Relaxed structures: Fd-3m MgAl2O4(110) on Pnma CaZrO3(001)

1 cell of MgAl2O4(110) on 1 of CaZrO3(001), with [1-10] along [100]; the film is strained by +1.1% and −0.8% in the plane and +0.2% along its normal. The learned potential PET-MAD placed the film on the substrate, for up to three pairs of terminations. DFT then relaxed up to 6 Å on each side of the interface, with the rest of the substrate held and the rest of the film rigid, and the same atoms of each slab alone.

The interface (28 Al, 14 Ca, 14 Mg, 98 O and 14 Zr atoms), relaxed in r2SCAN+rVV10:
168
Lattice="5.7655 0 0 0 7.9986 0 0 0 53.76" pbc="T T F"
O 2.029 0.068 7.203
O 2.03 3.935 7.205
O 5.543 6.001 7.393
Ca 3.173 6.002 7.711
Ca 3.115 2.001 7.925
O 5.495 2.001 7.992
Zr 0.277 4.067 8.031
Zr 0.278 7.933 8.03
O 4.092 4.366 9.133
O 4.093 7.634 9.134
O 1.03 4.343 9.836
O 1.03 7.654 9.835
O 2.599 2 10.158
Ca 5.446 5.999 10.748
Zr 2.924 0.001 10.764
Zr 2.924 3.998 10.765
Ca 0.325 2 10.922
O 3.122 5.999 11.377
O 4.588 0.486 11.919
O 4.587 3.514 11.92
O 1.732 0.454 12.484
O 1.732 3.545 12.484
O 0.239 5.999 12.983
Ca 3.185 2 13.506
Zr 0 0 13.581
Zr 0 3.999 13.581
Ca 2.581 5.999 13.656
O 5.527 2 14.178
O 4.034 4.454 14.677
O 4.034 7.544 14.677
O 1.151 4.454 15.27
O 1.151 7.544 15.27
O 2.644 2 15.769
Ca 5.464 5.999 16.292
Zr 2.883 0 16.367
Ca 0.302 2 16.442
Zr 2.883 3.999 16.367
O 3.122 5.999 16.964
O 4.615 0.454 17.463
O 4.615 3.545 17.463
O 1.732 0.454 18.056
O 1.732 3.545 18.056
O 0.239 5.999 18.555
Ca 3.185 2 19.078
Zr 0 0 19.153
Zr 0 3.999 19.153
Ca 2.581 5.999 19.228
O 5.527 2 19.75
O 4.034 4.454 20.249
O 4.034 7.544 20.249
O 1.14 7.515 20.825
O 1.119 4.46 20.866
O 2.638 2.018 21.34
Ca 5.413 6.015 21.818
Zr 2.857 4.039 21.948
Zr 2.861 7.972 21.937
Ca 0.31 1.998 22.01
O 3.137 6.002 22.486
O 4.606 0.479 23.001
O 4.574 3.504 23.097
O 1.678 0.487 23.527
O 1.715 3.595 23.639
O 5.559 5.968 24.318
Ca 3.296 1.966 24.543
Zr 0.013 7.946 24.638
Zr 0.02 3.997 24.675
O 0.021 1.985 25.085
Ca 3.31 6.046 25.773
O 4.07 0.128 25.851
O 4.081 3.898 26.163
O 1.184 0.073 26.365
O 0.983 3.836 26.565
Al 0.817 1.82 26.672
Mg 3.75 0.847 27.67
Al 5.15 3.986 27.748
O 2.2 2.063 27.828
O 2.407 5.771 27.846
O 5.047 5.816 27.834
O 5.328 2.024 27.907
Al 2.249 3.954 27.916
Mg 0.844 6.89 27.867
O 3.738 4.003 29.004
O 0.834 3.809 29.116
Al 3.754 5.948 29.161
Al 0.83 1.946 29.332
O 0.85 0.052 29.415
O 3.73 7.844 29.36
Mg 3.736 2.936 30.644
O 2.133 1.837 30.684
O 5.326 1.829 30.705
Mg 0.847 4.959 30.68
O 2.467 6.028 30.653
O 5.003 6.032 30.661
Al 2.299 7.921 30.663
Al 5.166 7.922 30.671
O 0.849 0.029 31.94
O 3.733 7.826 31.938
Al 0.85 1.927 32.097
Al 3.733 5.926 32.097
O 0.85 3.826 32.255
O 3.732 4.027 32.254
Mg 3.731 0.936 33.525
O 2.129 2.03 33.525
O 5.336 2.029 33.526
Al 2.291 3.927 33.525
Al 5.174 3.926 33.525
O 2.455 5.825 33.524
O 5.013 5.823 33.525
Mg 0.851 6.917 33.525
O 0.851 3.827 34.794
O 3.732 4.028 34.796
Al 0.85 1.927 34.953
Al 3.733 5.927 34.953
O 0.849 0.028 35.111
O 3.733 7.826 35.112
O 2.13 1.824 36.381
O 5.337 1.826 36.381
Mg 3.734 2.918 36.382
Mg 0.849 4.935 36.381
O 2.453 6.029 36.382
O 5.011 6.029 36.382
Al 2.291 7.926 36.381
Al 5.174 7.926 36.381
O 0.849 0.029 37.652
O 3.733 7.826 37.651
Al 0.85 1.927 37.809
Al 3.733 5.926 37.809
O 0.85 3.826 37.968
O 3.732 4.027 37.967
Mg 3.731 0.936 39.237
O 2.129 2.03 39.238
O 5.336 2.029 39.238
Al 2.291 3.927 39.238
Al 5.174 3.926 39.238
O 2.455 5.825 39.237
O 5.013 5.823 39.237
Mg 0.851 6.917 39.238
O 0.851 3.827 40.507
O 3.732 4.028 40.509
Al 0.85 1.927 40.666
Al 3.733 5.927 40.666
O 0.849 0.028 40.823
O 3.733 7.826 40.824
Mg 0.85 5.018 42.036
O 2.142 1.819 42.062
O 5.322 1.818 42.065
Mg 3.734 2.944 42.116
O 2.474 6.032 42.084
O 4.992 6.034 42.086
Al 2.292 7.902 42.096
Al 5.174 7.903 42.097
O 0.851 0.043 43.396
Al 0.849 1.903 43.404
O 3.733 7.844 43.379
O 0.843 3.785 43.521
Al 3.738 5.976 43.639
O 3.738 4.007 43.796
Al 2.159 4.047 44.78
Al 5.309 4.046 44.795
Mg 3.718 0.948 44.918
O 2.206 2.125 44.858
O 5.255 2.107 44.891
O 2.368 5.802 44.854
O 5.102 5.806 44.866
Mg 0.859 6.97 45.209
Al 0.863 1.962 46.073
O 0.857 3.771 46.133
O 0.922 0.359 46.573

The strained slab of Fd-3m MgAl2O4(110) alone (28 Al, 14 Mg and 56 O atoms), relaxed in r2SCAN+rVV10:
98
Lattice="5.7655 0 0 0 7.9986 0 0 0 33.6" pbc="T T F"
O 1.672 0.412 6.707
O 0.926 3.753 6.934
Al 0.99 1.955 7.053
Mg 0.934 6.985 7.907
Mg 3.485 0.833 7.965
O 5.212 1.994 7.984
O 5.133 5.822 8.138
Al 5.307 4.038 8.203
O 2.391 5.798 8.244
Al 2.161 4.064 8.343
O 2.194 2.205 8.393
O 3.783 4.023 9.26
Al 3.782 5.99 9.414
O 0.766 3.801 9.543
O 0.854 0.056 9.678
Al 0.863 1.921 9.696
O 3.725 7.864 9.655
Mg 3.733 2.946 10.932
O 2.137 1.829 11.043
O 5.317 1.822 10.992
Mg 0.839 5.025 11.041
O 2.474 6.029 10.984
O 4.988 6.048 10.962
Al 2.295 7.903 10.973
Al 5.162 7.919 10.957
O 0.843 0.029 12.248
O 3.727 7.826 12.246
Al 0.844 1.928 12.405
Al 3.727 5.927 12.405
O 0.845 3.827 12.564
O 3.726 4.027 12.563
Mg 3.725 0.936 13.833
O 2.123 2.03 13.834
O 5.33 2.03 13.834
Al 2.285 3.927 13.833
Al 5.168 3.927 13.833
O 2.449 5.825 13.833
O 5.007 5.823 13.833
Mg 0.845 6.918 13.834
O 0.845 3.827 15.103
O 3.726 4.028 15.104
Al 0.844 1.927 15.261
Al 3.727 5.927 15.261
O 0.844 0.028 15.419
O 3.727 7.826 15.42
O 2.124 1.824 16.689
O 5.332 1.826 16.689
Mg 3.728 2.918 16.69
Mg 0.843 4.935 16.689
O 2.447 6.029 16.69
O 5.005 6.03 16.69
Al 2.285 7.926 16.69
Al 5.168 7.927 16.69
O 0.843 0.029 17.961
O 3.727 7.826 17.959
Al 0.844 1.928 18.118
Al 3.727 5.927 18.118
O 0.845 3.827 18.276
O 3.726 4.027 18.275
Mg 3.725 0.936 19.546
O 2.123 2.03 19.546
O 5.33 2.03 19.547
Al 2.285 3.927 19.546
Al 5.168 3.927 19.546
O 2.449 5.825 19.545
O 5.007 5.823 19.546
Mg 0.845 6.918 19.546
O 0.845 3.827 20.815
O 3.726 4.028 20.817
Al 0.844 1.927 20.974
Al 3.727 5.927 20.974
O 0.844 0.028 21.132
O 3.727 7.826 21.133
Mg 0.844 5.019 22.344
O 2.136 1.819 22.37
O 5.317 1.818 22.373
Mg 3.728 2.944 22.424
O 2.468 6.032 22.393
O 4.986 6.034 22.395
Al 2.286 7.902 22.404
Al 5.168 7.903 22.405
O 0.845 0.043 23.704
Al 0.843 1.903 23.712
O 3.727 7.844 23.687
O 0.837 3.785 23.83
Al 3.732 5.976 23.948
O 3.732 4.008 24.105
Al 2.153 4.047 25.089
Al 5.303 4.046 25.103
Mg 3.712 0.949 25.227
O 2.2 2.126 25.166
O 5.249 2.107 25.199
O 2.362 5.803 25.162
O 5.096 5.806 25.175
Mg 0.853 6.97 25.517
Al 0.858 1.962 26.382
O 0.851 3.771 26.441
O 0.916 0.36 26.881
